Relaxed structures from a DFT study of Ta on Nb's site at the 1/2⟨111⟩ screw dislocation in Nb (Im-3m)

They can include metastable forms and reference structures, such as a clean host or a free molecule. Learned potentials proposed many of the starting structures, and made any amorphous part.

The defect in the dipole's cell (Nb404Ta), relaxed in PBEsol with the first 222 atoms held:
405
Lattice="20.0833 -20.8592 1.4861 20.0833 20.8592 -1.4861 0 0 8.5031" pbc="T T T"
Nb 20.99 17.399 -1.175
Nb 11.526 10.426 -0.655
Nb 15.645 8.146 -0.403
Nb 15.648 12.7 -0.422
Nb 19.699 5.807 -0.261
Nb 19.711 10.424 -0.332
Nb 19.703 15.042 -0.294
Nb 15.62 3.591 -0.241
Nb 19.57 1.177 -0.067
Nb 6.013 5.881 -0.106
Nb 19.572 19.676 -0.13
Nb 15.473 -1.025 0.122
Nb 10.142 3.651 0.221
Nb 10.147 8.156 0.206
Nb 27.484 -3.616 0.392
Nb 4.822 -1.022 0.353
Nb 14.277 5.873 0.534
Nb 14.278 10.423 0.451
Nb 18.362 8.129 0.621
Nb 18.365 12.718 0.604
Nb 22.359 15.099 0.624
Nb 8.775 1.329 0.714
Nb 4.669 3.598 0.686
Nb 18.322 17.317 0.713
Nb 31.622 -5.887 0.841
Nb 18.316 3.533 0.764
Nb 22.243 1.089 0.862
Nb 14.212 1.311 0.86
Nb 18.139 -1.093 1.017
Nb 8.76 5.883 1.038
Nb 22.065 -3.538 1.114
Nb 35.714 -3.602 1.193
Nb 3.562 -3.392 1.203
Nb 7.447 -1.036 1.178
Nb 22.019 -8.134 1.258
Nb 26.105 -5.878 1.344
Nb 12.903 8.155 1.34
Nb 12.908 12.694 1.323
Nb 26.103 -10.428 1.428
Nb 3.401 1.272 1.47
Nb 12.898 3.611 1.486
Nb 17.011 10.423 1.508
Nb 17.003 5.857 1.586
Nb 21.047 12.747 1.558
Nb 17.01 14.989 1.551
Nb 30.235 -8.16 1.673
Nb 30.24 -3.655 1.658
Nb 10.145 -1.034 1.655
Nb 20.987 3.453 1.705
Nb 20.99 17.399 1.659
Nb 16.892 1.268 1.823
Nb 7.389 3.617 1.793
Nb 20.811 -1.182 1.946
Nb 20.809 -19.681 2.008
Nb 34.369 -5.885 1.985
Nb 20.682 -5.812 2.14
Nb 24.762 -3.595 2.12
Nb 12.847 -1.041 2.131
Nb 11.53 5.879 2.225
Nb 11.526 10.426 2.18
Nb 24.733 -12.705 2.3
Nb 24.736 -8.151 2.282
Nb 2.158 -1.094 2.29
Nb 6.077 1.315 2.434
Nb 15.645 8.146 2.431
Nb 15.648 12.7 2.413
Nb 28.855 -10.43 2.534
Nb 28.852 -5.884 2.488
Nb 19.711 10.424 2.502
Nb 19.703 15.042 2.541
Nb 11.511 1.324 2.578
Nb 15.62 3.591 2.593
Nb 19.699 5.807 2.573
Nb 6.013 5.881 2.729
Nb 19.572 19.676 2.705
Nb 19.57 1.177 2.767
Nb 32.993 -3.622 2.92
Nb 23.49 -1.273 2.89
Nb 19.394 -3.457 3.008
Nb 15.473 -1.025 2.956
Nb 10.147 8.156 3.04
Nb 23.378 -5.862 3.127
Nb 10.142 3.651 3.055
Nb 23.371 -14.994 3.162
Nb 23.37 -10.428 3.205
Nb 27.484 -3.616 3.227
Nb 4.822 -1.022 3.187
Nb 14.278 10.423 3.285
Nb 27.473 -12.699 3.39
Nb 27.478 -8.159 3.373
Nb 14.277 5.873 3.369
Nb 18.365 12.718 3.439
Nb 8.775 1.329 3.548
Nb 4.669 3.598 3.52
Nb 18.362 8.129 3.456
Nb 22.359 15.099 3.459
Nb 18.322 17.317 3.547
Nb 18.316 3.533 3.599
Nb 31.622 -5.887 3.676
Nb 22.243 1.089 3.696
Nb 14.212 1.311 3.694
Nb 22.065 -3.538 3.949
Nb 18.139 -1.093 3.851
Nb 8.76 5.883 3.872
Nb 22.059 -17.322 4
Nb 35.714 -3.602 4.027
Nb 3.562 -3.392 4.038
Nb 7.447 -1.036 4.012
Nb 22.019 -8.134 4.092
Nb 26.105 -5.878 4.179
Nb 12.903 8.155 4.175
Nb 12.908 12.694 4.157
Nb 26.103 -10.428 4.262
Nb 3.401 1.272 4.305
Nb 12.898 3.611 4.321
Nb 17.011 10.423 4.342
Nb 17.003 5.857 4.421
Nb 21.047 12.747 4.392
Nb 17.01 14.989 4.386
Nb 30.235 -8.16 4.508
Nb 30.24 -3.655 4.492
Nb 10.145 -1.034 4.489
Nb 20.987 3.453 4.539
Nb 20.99 17.399 4.494
Nb 7.389 3.617 4.627
Nb 16.892 1.268 4.657
Nb 20.809 -19.681 4.843
Nb 34.369 -5.885 4.819
Nb 20.811 -1.182 4.78
Nb 20.682 -5.812 4.975
Nb 24.762 -3.596 4.954
Nb 12.847 -1.041 4.966
Nb 11.526 10.426 5.014
Nb 24.733 -12.705 5.135
Nb 24.736 -8.151 5.116
Nb 2.158 -1.094 5.124
Nb 11.53 5.879 5.059
Nb 15.648 12.7 5.247
Nb 28.852 -5.884 5.322
Nb 6.077 1.315 5.268
Nb 15.645 8.146 5.265
Nb 19.711 10.424 5.336
Nb 28.855 -10.43 5.368
Nb 11.511 1.324 5.412
Nb 15.62 3.591 5.428
Nb 19.699 5.807 5.407
Nb 19.703 15.042 5.375
Nb 19.572 19.676 5.539
Nb 19.57 1.177 5.602
Nb 6.013 5.881 5.563
Nb 23.49 -1.273 5.725
Nb 32.993 -3.622 5.755
Nb 19.394 -3.457 5.843
Nb 15.473 -1.025 5.79
Nb 10.142 3.651 5.89
Nb 10.147 8.156 5.874
Nb 23.371 -14.994 5.996
Nb 23.37 -10.427 6.039
Nb 23.378 -5.862 5.961
Nb 4.822 -1.022 6.022
Nb 27.484 -3.616 6.061
Nb 14.278 10.423 6.12
Nb 27.473 -12.699 6.225
Nb 27.478 -8.159 6.207
Nb 14.277 5.873 6.203
Nb 18.362 8.129 6.29
Nb 18.365 12.718 6.273
Nb 22.359 15.099 6.293
Nb 8.775 1.329 6.382
Nb 18.316 3.533 6.433
Nb 4.669 3.598 6.355
Nb 18.322 17.317 6.382
Nb 31.622 -5.887 6.51
Nb 22.243 1.089 6.53
Nb 14.212 1.311 6.529
Nb 18.139 -1.093 6.686
Nb 8.76 5.883 6.706
Nb 22.059 -17.322 6.834
Nb 22.065 -3.538 6.783
Nb 7.447 -1.036 6.847
Nb 22.019 -8.134 6.926
Nb 35.714 -3.602 6.861
Nb 3.562 -3.392 6.872
Nb 26.105 -5.878 7.013
Nb 12.903 8.155 7.009
Nb 12.908 12.694 6.991
Nb 26.103 -10.428 7.097
Nb 3.401 1.272 7.139
Nb 12.898 3.611 7.155
Nb 17.011 10.423 7.177
Nb 21.047 12.747 7.226
Nb 17.01 14.989 7.22
Nb 30.235 -8.16 7.342
Nb 30.24 -3.655 7.327
Nb 10.145 -1.034 7.324
Nb 17.003 5.857 7.255
Nb 20.987 3.453 7.373
Nb 16.892 1.268 7.491
Nb 7.389 3.617 7.461
Nb 20.811 -1.182 7.614
Nb 20.809 -19.681 7.677
Nb 34.369 -5.885 7.653
Nb 20.682 -5.812 7.809
Nb 24.762 -3.595 7.789
Nb 12.847 -1.041 7.8
Nb 11.53 5.879 7.894
Nb 24.733 -12.705 7.969
Nb 24.736 -8.151 7.951
Nb 2.158 -1.094 7.958
Nb 6.077 1.315 8.103
Nb 28.855 -10.43 8.202
Nb 28.852 -5.884 8.157
Nb 11.511 1.324 8.247
Nb 32.993 -3.622 8.589
Nb 23.49 -1.273 8.559
Nb 19.394 -3.457 8.677
Nb 23.371 -14.994 8.831
Nb 23.378 -5.862 8.795
Nb 23.37 -10.427 8.874
Nb 27.478 -8.159 9.042
Nb 27.473 -12.699 9.059
Nb 22.059 -17.322 9.669
Nb 27.612 10.429 -0.595
Nb 23.688 8.08 -0.38
Nb 23.69 12.773 -0.395
Nb 23.645 3.386 -0.241
Nb 34.175 3.368 -0.15
Nb 30.24 1.031 0.219
Nb 30.231 5.734 0.206
Nb 36.98 -1.277 0.408
Nb 26.308 8.071 0.441
Nb 26.309 12.784 0.427
Nb 11.457 -8.087 0.643
Nb 11.462 -3.386 0.557
Nb 26.294 3.366 0.584
Nb 22.372 10.425 0.586
Nb 32.934 1.032 0.7
Nb 36.821 3.385 0.676
Nb 22.357 5.752 0.654
Nb 7.535 -5.726 0.917
Nb 26.169 -1.316 1.018
Nb 32.845 5.733 0.954
Nb 18.024 -5.757 1.225
Nb 31.606 -1.333 1.164
Nb 28.932 8.08 1.222
Nb 18.025 -15.105 1.255
Nb 22.016 -12.723 1.275
Nb 18.012 -10.428 1.294
Nb 14.088 -3.372 1.293
Nb 28.921 3.38 1.319
Nb 14.071 -8.078 1.438
Nb 25 10.428 1.437
Nb 14.092 -12.788 1.457
Nb 35.558 1.018 1.525
Nb 24.992 5.72 1.501
Nb 24.992 15.132 1.474
Nb 21.044 8.102 1.573
Nb 10.146 -10.431 1.68
Nb 10.148 -5.74 1.67
Nb 24.909 1.02 1.757
Nb 31.553 3.382 1.942
Nb 6.207 -3.37 2.03
Nb 31.545 8.078 2.01
Nb 16.737 -3.391 2.119
Nb 28.871 -1.328 2.134
Nb 20.679 -15.048 2.173
Nb 20.671 -10.429 2.211
Nb 27.618 10.426 2.238
Nb 16.696 -12.777 2.276
Nb 16.693 -8.083 2.259
Nb 34.304 -1.32 2.279
Nb 27.622 5.723 2.289
Nb 12.761 -5.727 2.42
Nb 38.223 1.089 2.423
Nb 23.689 12.773 2.44
Nb 12.762 -10.445 2.463
Nb 23.689 8.08 2.453
Nb 27.536 1.035 2.581
Nb 23.645 3.386 2.594
Nb 8.84 -8.083 2.706
Nb 34.174 3.367 2.682
Nb 8.832 -3.384 2.768
Nb 30.234 5.734 3.042
Nb 19.392 -17.405 3.055
Nb 19.337 -8.106 3.141
Nb 30.24 1.031 3.054
Nb 15.391 -15.14 3.24
Nb 19.335 -12.752 3.155
Nb 15.388 -5.727 3.211
Nb 36.98 -1.276 3.242
Nb 15.38 -10.428 3.277
Nb 26.308 8.071 3.272
Nb 26.31 12.784 3.261
Nb 11.462 -3.385 3.392
Nb 26.295 3.366 3.418
Nb 22.373 10.425 3.42
Nb 11.458 -8.088 3.476
Nb 32.934 1.033 3.534
Nb 36.82 3.386 3.51
Nb 22.358 5.753 3.488
Nb 7.536 -5.725 3.751
Nb 32.847 5.721 3.794
Nb 26.169 -1.316 3.853
Nb 31.606 -1.333 3.998
Nb 18.023 -15.104 4.09
Nb 22.017 -12.723 4.109
Nb 18.01 -10.429 4.129
Nb 18.024 -5.757 4.06
Nb 14.088 -3.372 4.128
Nb 28.92 8.08 4.061
Nb 28.922 3.381 4.154
Nb 14.078 -12.789 4.291
Nb 14.071 -8.076 4.271
Nb 24.993 5.72 4.335
Nb 25.001 10.427 4.27
Nb 24.992 15.133 4.308
Nb 35.559 1.017 4.36
Nb 21.045 8.103 4.406
Nb 10.149 -10.432 4.517
Nb 10.148 -5.74 4.505
Nb 24.909 1.02 4.591
Nb 31.549 3.383 4.779
Nb 31.54 8.079 4.834
Nb 6.207 -3.37 4.864
Nb 20.678 -15.047 5.006
Nb 20.67 -10.429 5.045
Nb 16.737 -3.391 4.953
Nb 28.871 -1.328 4.969
Nb 16.693 -12.777 5.11
Nb 16.692 -8.084 5.093
Nb 34.304 -1.32 5.113
Nb 27.62 5.72 5.123
Nb 27.617 10.43 5.073
Nb 12.765 -10.433 5.304
Nb 12.76 -5.728 5.254
Nb 38.223 1.089 5.258
Nb 23.688 8.08 5.288
Nb 23.69 12.773 5.274
Nb 27.536 1.036 5.416
Nb 23.645 3.386 5.428
Nb 8.841 -8.084 5.54
Nb 34.175 3.365 5.516
Nb 8.832 -3.384 5.602
Nb 19.393 -17.404 5.889
Nb 30.239 1.03 5.888
Nb 30.236 5.746 5.882
Nb 19.334 -12.752 5.991
Nb 19.338 -8.107 5.975
Nb 15.388 -5.725 6.045
Nb 15.39 -15.136 6.075
Nb 15.38 -10.432 6.112
Nb 36.98 -1.276 6.077
Nb 26.305 8.071 6.106
Nb 26.309 12.784 6.095
Nb 11.461 -3.385 6.226
Nb 11.455 -8.088 6.313
Nb 26.294 3.365 6.253
Nb 36.821 3.386 6.344
Nb 22.357 5.752 6.322
Nb 22.372 10.426 6.254
Nb 32.934 1.033 6.369
Nb 7.536 -5.726 6.586
Nb 32.85 5.721 6.63
Nb 26.169 -1.316 6.687
Nb 31.606 -1.333 6.833
Nb 18.024 -15.105 6.924
Nb 22.017 -12.723 6.943
Nb 18.024 -5.757 6.894
Nb 28.905 8.081 6.896
Nb 18.011 -10.428 6.962
Nb 14.088 -3.372 6.962
Nb 28.922 3.382 6.987
Nb 14.065 -12.788 7.13
Nb 14.072 -8.076 7.105
Nb 25 10.428 7.105
Nb 24.992 15.133 7.143
Nb 35.559 1.017 7.194
Nb 24.991 5.72 7.17
Nb 21.045 8.102 7.241
Nb 10.148 -5.739 7.338
Nb 10.152 -10.444 7.357
Nb 24.908 1.02 7.426
Nb 31.551 3.381 7.612
Nb 6.207 -3.37 7.699
Ta 31.542 8.079 7.673
Nb 20.679 -15.047 7.841
Nb 16.737 -3.391 7.787
Nb 28.871 -1.328 7.803
Nb 16.694 -12.776 7.94
Nb 20.671 -10.429 7.88
Nb 16.693 -8.084 7.927
Nb 34.305 -1.32 7.947
Nb 27.616 5.721 7.959
Nb 12.768 -10.431 8.139
Nb 12.76 -5.728 8.089
Nb 38.224 1.088 8.092
Nb 27.536 1.036 8.25
Nb 8.841 -8.086 8.373
Nb 8.831 -3.384 8.437
Nb 19.392 -17.404 8.723
Nb 19.336 -12.752 8.824
Nb 19.337 -8.107 8.809
Nb 15.396 -15.138 8.908
Nb 15.385 -10.429 8.945
Nb 15.389 -5.726 8.879

The defect in the dipole's cell (Nb404Ta), relaxed in PBEsol with the first 222 atoms held:
405
Lattice="20.0833 -20.8592 1.4861 20.0833 20.8592 -1.4861 0 0 8.5031" pbc="T T T"
Nb 34.175 3.365 -0.151
Nb 6.013 5.881 -0.106
Nb 15.473 -1.025 0.122
Nb 30.237 1.029 0.224
Nb 10.142 3.651 0.221
Nb 30.234 5.734 0.209
Nb 27.484 -3.616 0.392
Nb 11.457 -8.085 0.644
Nb 11.462 -3.385 0.558
Nb 32.935 1.031 0.701
Nb 8.775 1.329 0.714
Nb 36.821 3.387 0.676
Nb 4.669 3.598 0.686
Nb 26.17 -1.316 1.019
Nb 18.139 -1.093 1.017
Nb 32.847 5.721 0.962
Nb 8.76 5.883 1.038
Nb 22.065 -3.538 1.114
Nb 18.024 -5.757 1.225
Nb 31.607 -1.334 1.165
Nb 7.447 -1.036 1.178
Nb 18.022 -15.104 1.255
Nb 22.016 -12.722 1.275
Nb 18.009 -10.43 1.293
Nb 22.019 -8.134 1.258
Nb 26.105 -5.878 1.344
Nb 14.088 -3.372 1.294
Nb 28.92 3.38 1.321
Nb 26.103 -10.428 1.428
Nb 14.072 -8.076 1.438
Nb 14.071 -12.788 1.451
Nb 35.56 1.017 1.526
Nb 3.401 1.272 1.47
Nb 10.148 -5.739 1.67
Nb 30.24 -3.655 1.658
Nb 10.145 -1.034 1.655
Nb 7.389 3.617 1.793
Nb 20.811 -1.182 1.946
Nb 31.551 3.379 1.945
Nb 20.809 -19.681 2.008
Nb 31.542 8.079 2.007
Nb 20.682 -5.812 2.14
Nb 24.762 -3.595 2.12
Nb 16.736 -3.391 2.119
Nb 28.871 -1.329 2.136
Nb 12.847 -1.041 2.131
Nb 20.678 -15.047 2.173
Nb 20.67 -10.429 2.211
Nb 16.691 -12.777 2.273
Nb 24.733 -12.705 2.3
Nb 24.736 -8.151 2.282
Nb 16.692 -8.084 2.259
Nb 12.761 -5.727 2.421
Nb 38.224 1.089 2.424
Nb 6.077 1.315 2.434
Nb 12.764 -10.432 2.472
Nb 28.852 -5.884 2.488
Nb 27.535 1.036 2.581
Nb 11.511 1.324 2.578
Nb 34.175 3.365 2.683
Nb 6.013 5.881 2.729
Nb 8.831 -3.384 2.768
Nb 23.49 -1.273 2.89
Nb 19.394 -3.457 3.008
Nb 15.473 -1.025 2.956
Nb 30.234 5.734 3.043
Nb 19.392 -17.403 3.054
Nb 19.336 -8.107 3.14
Nb 23.378 -5.862 3.127
Nb 30.237 1.029 3.058
Nb 10.142 3.651 3.055
Nb 15.39 -15.137 3.239
Nb 23.371 -14.994 3.162
Nb 19.334 -12.752 3.156
Nb 23.37 -10.428 3.205
Nb 15.388 -5.726 3.211
Nb 27.484 -3.616 3.227
Nb 15.38 -10.431 3.275
Nb 27.473 -12.699 3.39
Nb 27.478 -8.159 3.373
Nb 11.462 -3.385 3.392
Nb 11.457 -8.085 3.478
Nb 32.935 1.031 3.535
Nb 8.775 1.329 3.548
Nb 36.821 3.387 3.51
Nb 4.669 3.598 3.52
Nb 32.847 5.721 3.796
Nb 22.065 -3.538 3.949
Nb 26.17 -1.316 3.853
Nb 18.139 -1.093 3.851
Nb 8.76 5.883 3.872
Nb 22.059 -17.322 4
Nb 31.607 -1.334 3.999
Nb 7.447 -1.036 4.012
Nb 18.022 -15.104 4.089
Nb 22.016 -12.722 4.109
Nb 18.009 -10.43 4.128
Nb 22.019 -8.134 4.092
Nb 18.024 -5.757 4.059
Nb 14.088 -3.372 4.128
Nb 26.105 -5.878 4.179
Nb 28.92 3.38 4.155
Nb 14.071 -12.788 4.286
Nb 26.103 -10.428 4.262
Nb 14.072 -8.076 4.272
Nb 3.401 1.272 4.305
Nb 35.56 1.017 4.36
Nb 10.148 -5.739 4.504
Nb 30.24 -3.655 4.492
Nb 10.145 -1.034 4.489
Nb 7.389 3.617 4.627
Nb 20.809 -19.681 4.843
Nb 20.811 -1.182 4.78
Nb 31.551 3.379 4.78
Nb 31.542 8.079 4.841
Nb 20.678 -15.047 5.007
Nb 20.67 -10.429 5.046
Nb 20.682 -5.812 4.975
Nb 24.762 -3.596 4.954
Nb 16.736 -3.391 4.953
Nb 28.871 -1.329 4.97
Nb 12.847 -1.041 4.966
Nb 16.691 -12.777 5.107
Nb 24.733 -12.705 5.135
Nb 24.736 -8.151 5.116
Nb 16.692 -8.084 5.093
Nb 12.764 -10.432 5.306
Nb 28.852 -5.884 5.322
Nb 12.761 -5.727 5.255
Nb 38.224 1.089 5.258
Nb 6.077 1.315 5.268
Nb 27.535 1.036 5.416
Nb 11.511 1.324 5.412
Nb 34.175 3.365 5.518
Nb 8.831 -3.384 5.602
Nb 6.013 5.881 5.563
Nb 23.49 -1.273 5.725
Nb 19.394 -3.457 5.843
Nb 15.473 -1.025 5.79
Nb 19.392 -17.404 5.888
Nb 30.237 1.029 5.892
Nb 10.142 3.651 5.89
Nb 30.234 5.734 5.878
Nb 23.371 -14.994 5.996
Nb 19.334 -12.752 5.99
Nb 23.37 -10.427 6.039
Nb 19.336 -8.107 5.975
Nb 23.378 -5.862 5.961
Nb 15.388 -5.726 6.045
Nb 15.39 -15.137 6.073
Nb 15.38 -10.431 6.11
Nb 27.484 -3.616 6.061
Nb 27.473 -12.699 6.225
Nb 27.478 -8.159 6.207
Nb 11.462 -3.385 6.226
Nb 11.457 -8.085 6.313
Nb 36.821 3.387 6.344
Nb 32.935 1.031 6.37
Nb 8.775 1.329 6.382
Nb 4.669 3.598 6.355
Nb 32.847 5.721 6.63
Nb 26.17 -1.316 6.688
Nb 18.139 -1.093 6.686
Nb 8.76 5.883 6.706
Nb 22.059 -17.322 6.834
Nb 22.065 -3.538 6.783
Nb 31.607 -1.334 6.833
Nb 7.447 -1.036 6.847
Nb 18.022 -15.104 6.923
Nb 22.016 -12.722 6.943
Nb 22.019 -8.134 6.926
Nb 18.024 -5.757 6.894
Nb 18.009 -10.43 6.962
Nb 26.105 -5.878 7.013
Nb 14.088 -3.372 6.962
Nb 28.92 3.38 6.99
Nb 14.071 -12.788 7.12
Nb 26.103 -10.428 7.097
Nb 14.072 -8.075 7.106
Nb 3.401 1.272 7.139
Nb 35.56 1.017 7.195
Nb 10.148 -5.739 7.339
Nb 30.24 -3.655 7.327
Nb 10.145 -1.034 7.324
Nb 7.389 3.617 7.461
Nb 20.811 -1.182 7.614
Nb 31.551 3.379 7.614
Nb 20.809 -19.681 7.677
Nb 31.542 8.079 7.675
Nb 20.678 -15.047 7.841
Nb 20.682 -5.812 7.809
Nb 24.762 -3.595 7.789
Nb 16.736 -3.391 7.787
Nb 28.871 -1.329 7.804
Nb 12.847 -1.041 7.8
Nb 16.691 -12.777 7.942
Nb 20.67 -10.429 7.88
Nb 16.692 -8.084 7.927
Nb 24.733 -12.705 7.969
Nb 24.736 -8.151 7.951
Nb 12.764 -10.432 8.14
Nb 12.761 -5.727 8.089
Nb 38.224 1.089 8.092
Nb 6.077 1.315 8.103
Nb 28.852 -5.884 8.157
Nb 11.511 1.324 8.247
Nb 27.535 1.036 8.25
Nb 8.831 -3.384 8.437
Nb 23.49 -1.273 8.559
Nb 19.392 -17.403 8.723
Nb 19.394 -3.457 8.677
Nb 23.371 -14.994 8.831
Nb 19.334 -12.752 8.824
Nb 19.336 -8.107 8.809
Nb 23.378 -5.862 8.795
Nb 15.39 -15.137 8.907
Nb 15.38 -10.431 8.944
Nb 23.37 -10.427 8.874
Nb 15.388 -5.726 8.88
Nb 27.478 -8.159 9.042
Nb 27.473 -12.699 9.059
Nb 22.059 -17.322 9.669
Nb 20.99 17.399 -1.176
Nb 11.526 10.426 -0.655
Nb 27.616 10.428 -0.592
Nb 15.647 8.146 -0.401
Nb 23.689 8.082 -0.379
Nb 15.651 12.701 -0.42
Nb 23.689 12.77 -0.393
Nb 19.698 5.808 -0.261
Nb 19.711 10.424 -0.339
Nb 19.702 15.042 -0.293
Nb 23.645 3.386 -0.24
Nb 15.62 3.591 -0.24
Nb 19.57 1.177 -0.067
Nb 19.573 19.677 -0.13
Nb 10.148 8.156 0.206
Nb 36.981 -1.277 0.409
Nb 4.822 -1.022 0.353
Nb 26.309 8.07 0.441
Nb 26.31 12.784 0.428
Nb 14.276 5.873 0.535
Nb 14.279 10.423 0.45
Nb 26.293 3.367 0.585
Nb 18.369 8.139 0.631
Nb 22.36 10.425 0.595
Nb 18.372 12.708 0.615
Nb 22.36 15.101 0.623
Nb 22.358 5.75 0.652
Nb 18.323 17.319 0.713
Nb 31.622 -5.887 0.842
Nb 18.317 3.532 0.765
Nb 7.536 -5.726 0.917
Nb 22.242 1.088 0.862
Nb 14.212 1.311 0.86
Nb 35.714 -3.603 1.194
Nb 3.562 -3.391 1.203
Nb 28.925 8.08 1.235
Nb 12.904 8.155 1.341
Nb 12.908 12.694 1.323
Nb 25 10.427 1.437
Nb 12.898 3.611 1.487
Nb 24.993 5.72 1.502
Nb 17.006 10.423 1.508
Nb 24.992 15.133 1.474
Nb 17.004 5.858 1.585
Nb 21.049 8.095 1.571
Nb 21.05 12.755 1.556
Nb 17.011 14.989 1.55
Nb 10.15 -10.432 1.683
Nb 30.235 -8.16 1.673
Nb 20.988 3.452 1.705
Nb 20.99 17.4 1.659
Nb 24.908 1.02 1.757
Nb 16.891 1.268 1.823
Nb 34.368 -5.885 1.985
Nb 6.207 -3.37 2.03
Nb 11.53 5.88 2.226
Nb 11.527 10.426 2.179
Nb 27.617 10.427 2.242
Nb 34.305 -1.32 2.279
Nb 2.158 -1.093 2.29
Nb 27.621 5.722 2.292
Nb 15.644 8.145 2.432
Nb 15.647 12.702 2.414
Nb 23.691 12.773 2.44
Nb 28.855 -10.43 2.534
Nb 23.691 8.079 2.455
Ta 19.71 10.425 2.501
Nb 19.703 15.046 2.541
Nb 23.645 3.386 2.594
Nb 15.62 3.59 2.594
Nb 19.7 5.805 2.573
Nb 8.84 -8.084 2.707
Nb 19.572 19.677 2.705
Nb 19.57 1.178 2.767
Nb 32.993 -3.621 2.921
Nb 10.147 8.156 3.04
Nb 36.98 -1.276 3.243
Nb 4.822 -1.022 3.187
Nb 26.31 8.071 3.275
Nb 14.281 10.424 3.287
Nb 26.31 12.784 3.262
Nb 26.293 3.367 3.42
Nb 14.277 5.873 3.37
Nb 22.379 10.425 3.422
Nb 18.361 12.727 3.441
Nb 22.357 5.753 3.489
Nb 18.359 8.122 3.458
Nb 22.358 15.098 3.46
Nb 18.322 17.319 3.548
Nb 18.316 3.532 3.6
Nb 31.622 -5.888 3.676
Nb 22.243 1.088 3.696
Nb 14.212 1.311 3.695
Nb 7.535 -5.726 3.752
Nb 35.713 -3.602 4.028
Nb 3.562 -3.391 4.037
Nb 28.925 8.08 4.069
Nb 12.903 8.155 4.175
Nb 12.907 12.694 4.157
Nb 12.897 3.611 4.321
Nb 24.993 5.721 4.336
Nb 17.023 10.423 4.334
Nb 25.003 10.426 4.274
Nb 24.992 15.133 4.308
Nb 17.002 5.855 4.423
Nb 21.039 8.113 4.398
Nb 21.04 12.738 4.383
Nb 17.009 14.991 4.388
Nb 10.148 -10.432 4.517
Nb 30.234 -8.161 4.508
Nb 20.987 3.452 4.539
Nb 20.99 17.4 4.493
Nb 24.908 1.02 4.591
Nb 16.892 1.269 4.657
Nb 34.368 -5.885 4.82
Nb 6.207 -3.37 4.864
Nb 11.528 10.426 5.014
Nb 34.305 -1.32 5.114
Nb 2.159 -1.093 5.124
Nb 27.621 5.722 5.127
Nb 11.53 5.88 5.06
Nb 27.617 10.428 5.076
Nb 15.648 12.698 5.248
Nb 15.645 8.148 5.266
Nb 23.688 8.079 5.288
Nb 19.71 10.424 5.342
Nb 23.688 12.773 5.274
Nb 28.855 -10.43 5.368
Nb 23.644 3.388 5.428
Nb 15.62 3.59 5.428
Nb 19.701 5.809 5.406
Nb 19.705 15.042 5.374
Nb 8.84 -8.083 5.541
Nb 19.573 19.677 5.539
Nb 19.57 1.177 5.602
Nb 32.993 -3.622 5.755
Nb 10.147 8.156 5.875
Nb 4.822 -1.022 6.022
Nb 36.981 -1.276 6.077
Nb 26.309 8.072 6.11
Nb 14.28 10.424 6.119
Nb 26.309 12.783 6.097
Nb 14.277 5.873 6.205
Nb 26.293 3.367 6.254
Nb 22.357 5.753 6.321
Nb 18.362 8.128 6.294
Nb 22.374 10.425 6.257
Nb 18.365 12.72 6.277
Nb 22.359 15.099 6.292
Nb 18.316 3.533 6.434
Nb 18.322 17.318 6.383
Nb 31.622 -5.888 6.511
Nb 22.242 1.089 6.531
Nb 14.212 1.311 6.529
Nb 7.536 -5.726 6.586
Nb 35.713 -3.602 6.862
Nb 3.561 -3.392 6.871
Nb 28.924 8.08 6.904
Nb 12.904 8.155 7.009
Nb 12.908 12.694 6.991
Nb 25.001 10.427 7.108
Nb 24.991 15.132 7.143
Nb 12.898 3.612 7.156
Nb 24.993 5.721 7.17
Nb 21.046 8.101 7.239
Nb 17.011 10.423 7.174
Nb 21.048 12.75 7.223
Nb 17.011 14.989 7.222
Nb 30.234 -8.161 7.342
Nb 17.004 5.858 7.257
Nb 10.149 -10.432 7.352
Nb 24.908 1.02 7.426
Nb 20.987 3.453 7.372
Nb 16.892 1.269 7.492
Nb 34.369 -5.885 7.655
Nb 6.207 -3.37 7.699
Nb 34.305 -1.321 7.948
Nb 11.53 5.879 7.894
Nb 2.158 -1.094 7.958
Nb 27.621 5.722 7.961
Nb 28.855 -10.43 8.202
Nb 8.84 -8.084 8.375
Nb 32.993 -3.622 8.589
